Relaxed structures: I4/mmm In(101) on P63/mmc AgAlO2(10-10)

11 cells of In(101) on 3 of AgAlO2(10-10), with [1-2-1] along [1-210]; the film is strained by +3.3% and −2.9% in the plane and +0.0% along its normal. The learned potential PET-MAD placed the film on the substrate, for up to three pairs of terminations. DFT then relaxed up to 6 Å on each side of the interface, with the rest of the substrate held and the rest of the film rigid, and the same atoms of each slab alone.

The interface (Ag48Al48In55O96), relaxed in r2SCAN+rVV10:
247
Lattice="8.6075 0 0 0 12.2236 0 0 0 46.08" pbc="T T F"
Ag 0.002 3.053 6.845
Ag 2.872 3.053 6.845
Ag 5.741 3.053 6.845
O 2.868 0.948 7.026
O 5.737 0.948 7.026
O 8.607 0.948 7.026
O 2.867 5.158 7.026
O 5.737 5.158 7.026
O 8.606 5.158 7.026
Al 1.434 0.211 7.863
Al 4.303 0.211 7.863
Al 7.172 0.211 7.863
Al 1.434 5.895 7.862
Al 4.303 5.895 7.862
Al 7.172 5.895 7.862
O 2.868 7.041 8.564
O 5.737 7.041 8.564
O 8.606 7.041 8.564
Ag 0.001 9.167 8.566
Ag 2.87 9.167 8.566
Ag 5.739 9.167 8.566
O 2.868 11.29 8.566
O 5.737 11.29 8.566
O 8.606 11.29 8.566
Ag 1.435 3.055 9.442
Ag 4.304 3.055 9.442
Ag 7.173 3.055 9.442
O 1.435 0.957 9.551
O 4.304 0.957 9.551
O 7.173 0.957 9.551
O 1.434 5.152 9.551
O 4.304 5.152 9.551
O 7.173 5.152 9.551
Al 0 6.134 10.315
Al 2.869 6.134 10.315
Al 5.738 6.134 10.315
Al 0 12.2 10.315
Al 2.869 12.2 10.315
Al 5.738 12.2 10.315
O 1.435 7.079 11.13
O 4.304 7.079 11.13
O 7.173 7.079 11.13
Ag 1.436 9.167 11.102
Ag 4.305 9.167 11.102
Ag 7.174 9.167 11.102
O 1.434 11.254 11.131
O 4.303 11.254 11.131
O 7.173 11.254 11.131
Ag 0.001 3.056 11.948
Ag 2.87 3.056 11.948
Ag 5.74 3.056 11.948
O 0 0.942 11.972
O 2.869 0.942 11.972
O 5.739 0.942 11.972
O 0 5.169 11.972
O 2.869 5.169 11.972
O 5.738 5.169 11.972
Al 1.435 0 12.793
Al 4.304 0 12.793
Al 7.173 0 12.793
Al 1.435 6.112 12.793
Al 4.304 6.112 12.793
Al 7.173 6.112 12.793
O 0 7.065 13.621
O 2.869 7.065 13.621
O 5.738 7.065 13.621
Ag 0 9.168 13.621
Ag 2.869 9.168 13.621
Ag 5.738 9.168 13.621
O 0 11.27 13.621
O 2.869 11.27 13.621
O 5.738 11.27 13.621
O 1.435 0.954 14.45
O 4.304 0.954 14.45
O 7.173 0.954 14.45
Ag 1.435 3.056 14.45
Ag 4.304 3.056 14.45
Ag 7.173 3.056 14.45
O 1.435 5.158 14.45
O 4.304 5.158 14.45
O 7.173 5.158 14.45
Al 0 0 15.278
Al 2.869 0 15.278
Al 5.738 0 15.278
Al 0 6.112 15.278
Al 2.869 6.112 15.278
Al 5.738 6.112 15.278
O 1.435 7.065 16.106
O 4.304 7.065 16.106
O 7.173 7.065 16.106
Ag 1.435 9.168 16.106
Ag 4.304 9.168 16.106
Ag 7.173 9.168 16.106
O 1.435 11.27 16.106
O 4.304 11.27 16.106
O 7.173 11.27 16.106
O 0 0.954 16.934
O 2.869 0.954 16.934
O 5.738 0.954 16.934
Ag 0 3.056 16.934
Ag 2.869 3.056 16.934
Ag 5.738 3.056 16.934
O 0 5.158 16.934
O 2.869 5.158 16.934
O 5.738 5.158 16.934
Al 1.435 0 17.763
Al 4.304 0 17.763
Al 7.173 0 17.763
Al 1.435 6.112 17.763
Al 4.304 6.112 17.763
Al 7.173 6.112 17.763
O 0 7.065 18.591
O 2.869 7.065 18.591
O 5.738 7.065 18.591
Ag 0 9.168 18.591
Ag 2.869 9.168 18.591
Ag 5.738 9.168 18.591
O 0 11.27 18.591
O 2.869 11.27 18.591
O 5.738 11.27 18.591
O 1.435 0.954 19.419
O 4.304 0.954 19.419
O 7.173 0.954 19.419
Ag 1.435 3.056 19.419
Ag 4.304 3.056 19.419
Ag 7.173 3.056 19.419
O 1.435 5.158 19.419
O 4.304 5.158 19.419
O 7.173 5.158 19.419
Al 0 0 20.248
Al 2.869 0 20.248
Al 5.738 0 20.248
Al 0 6.112 20.248
Al 2.869 6.112 20.248
Al 5.738 6.112 20.248
O 1.433 7.069 21.085
O 4.304 7.074 21.08
O 7.172 7.073 21.08
Ag 4.301 9.168 21.138
Ag 7.179 9.168 21.145
O 1.437 11.269 21.09
O 4.305 11.262 21.084
O 7.175 11.263 21.083
Ag 1.433 9.169 21.155
O 5.738 0.944 21.898
O 0 0.953 21.891
O 2.881 0.952 21.9
O 2.877 5.159 21.893
O 5.735 5.169 21.899
O 8.601 5.16 21.888
Ag 0.015 3.056 21.975
Ag 2.858 3.056 21.989
Ag 5.732 3.056 21.966
Al 1.438 0.036 22.712
Al 4.31 0.008 22.706
Al 7.18 0.011 22.699
Al 1.432 6.08 22.702
Al 4.301 6.106 22.698
Al 7.175 6.104 22.697
O 2.869 7.075 23.562
O 5.742 7.084 23.569
O 8.598 7.065 23.579
O 0.004 11.275 23.589
O 2.875 11.265 23.58
O 5.751 11.258 23.578
Ag 5.738 9.171 23.746
Ag 0.002 9.17 23.816
Ag 2.866 9.169 23.782
O 1.448 1.031 24.311
O 7.168 1.005 24.312
O 1.439 5.087 24.288
O 4.311 5.133 24.349
O 7.158 5.111 24.322
O 4.324 0.981 24.36
Ag 7.208 3.057 24.503
Ag 4.253 3.057 24.563
Al 2.872 0.018 25.133
Al 0.013 0.066 25.13
Al 0.019 6.052 25.118
Al 2.849 6.103 25.12
Al 5.729 6.137 25.131
Al 5.756 12.202 25.152
Ag 1.415 3.064 25.364
O 1.433 6.604 26.146
O 4.286 6.755 26.128
O 4.314 11.587 26.143
O 7.177 6.595 26.171
O 1.443 11.748 26.189
O 7.197 11.762 26.176
Ag 4.219 9.163 26.737
Ag 1.251 9.518 26.71
Ag 7.253 8.652 27.096
In 3.267 3.029 27.494
In 0.249 3.201 27.877
In 4.226 5.906 28.221
In 1.214 7.109 28.222
In 7.354 11.125 28.24
In 4.381 0.002 28.299
In 1.374 0.425 28.312
In 7.181 5.715 28.345
In 6.083 2.6 28.491
In 5.478 8.569 29.238
In 2.554 9.727 29.174
In 2.224 4.43 30.181
In 6.362 0.288 31.008
In 8.593 2.398 31.017
In 3.07 1.29 31.17
In 5.218 3.546 31.185
In 0.692 11.273 31.15
In 7.918 5.515 31.337
In 1.779 7.525 31.31
In 4.709 6.556 31.41
In 7.498 8.755 31.359
In 4.274 10.432 31.457
In 8.32 0.154 33.934
In 5.19 1.265 33.934
In 2.06 2.376 33.934
In 7.537 3.487 33.934
In 4.407 4.599 33.934
In 1.278 5.71 33.934
In 6.755 6.821 33.934
In 3.625 7.932 33.934
In 0.495 9.044 33.934
In 5.973 10.155 33.934
In 2.842 11.266 33.934
In 1.567 0.48 36.556
In 7.045 1.592 36.556
In 3.915 2.703 36.556
In 0.785 3.814 36.556
In 6.262 4.925 36.556
In 3.132 6.037 36.556
In 0.002 7.148 36.556
In 5.48 8.259 36.556
In 2.35 9.37 36.556
In 7.827 10.482 36.556
In 4.697 11.593 36.556
In 3.446 0.832 39.249
In 0.316 1.943 39.249
In 5.794 3.054 39.249
In 2.664 4.165 39.249
In 8.141 5.277 39.249
In 5.011 6.388 39.249
In 1.881 7.499 39.249
In 7.359 8.61 39.249
In 4.229 9.722 39.249
In 1.099 10.833 39.249
In 6.576 11.944 39.249

The strained slab of I4/mmm In(101) alone (In55), relaxed in r2SCAN+rVV10:
55
Lattice="8.6075 0 0 0 12.2236 0 0 0 24" pbc="T T F"
In 1.407 0.956 6.758
In 6.875 2.058 6.757
In 3.755 3.185 6.759
In 0.613 4.277 6.755
In 6.101 5.407 6.759
In 2.957 6.505 6.758
In 8.447 7.627 6.753
In 5.311 8.726 6.762
In 2.187 9.846 6.755
In 7.663 10.952 6.759
In 4.532 12.063 6.756
In 6.449 0.083 9.381
In 3.322 1.2 9.379
In 0.187 2.305 9.381
In 5.671 3.422 9.38
In 2.533 4.528 9.381
In 8.019 5.645 9.378
In 4.88 6.749 9.382
In 1.755 7.869 9.38
In 7.232 8.97 9.381
In 4.102 10.089 9.381
In 0.972 11.199 9.38
In 8.333 0.34 12.003
In 5.203 1.451 12.003
In 2.073 2.562 12.003
In 7.551 3.673 12.003
In 4.421 4.785 12.003
In 1.291 5.896 12.003
In 6.768 7.007 12.003
In 3.638 8.118 12.003
In 0.508 9.229 12.003
In 5.986 10.341 12.003
In 2.856 11.452 12.003
In 1.58 0.666 14.625
In 7.058 1.778 14.625
In 3.928 2.889 14.625
In 0.798 4 14.625
In 6.275 5.111 14.625
In 3.145 6.223 14.625
In 0.015 7.334 14.625
In 5.493 8.445 14.625
In 2.363 9.556 14.625
In 7.84 10.667 14.625
In 4.71 11.779 14.625
In 3.459 1.018 17.318
In 0.33 2.129 17.318
In 5.807 3.24 17.318
In 2.677 4.351 17.318
In 8.155 5.463 17.318
In 5.024 6.574 17.318
In 1.895 7.685 17.318
In 7.372 8.796 17.318
In 4.242 9.908 17.318
In 1.112 11.019 17.318
In 6.59 12.13 17.318
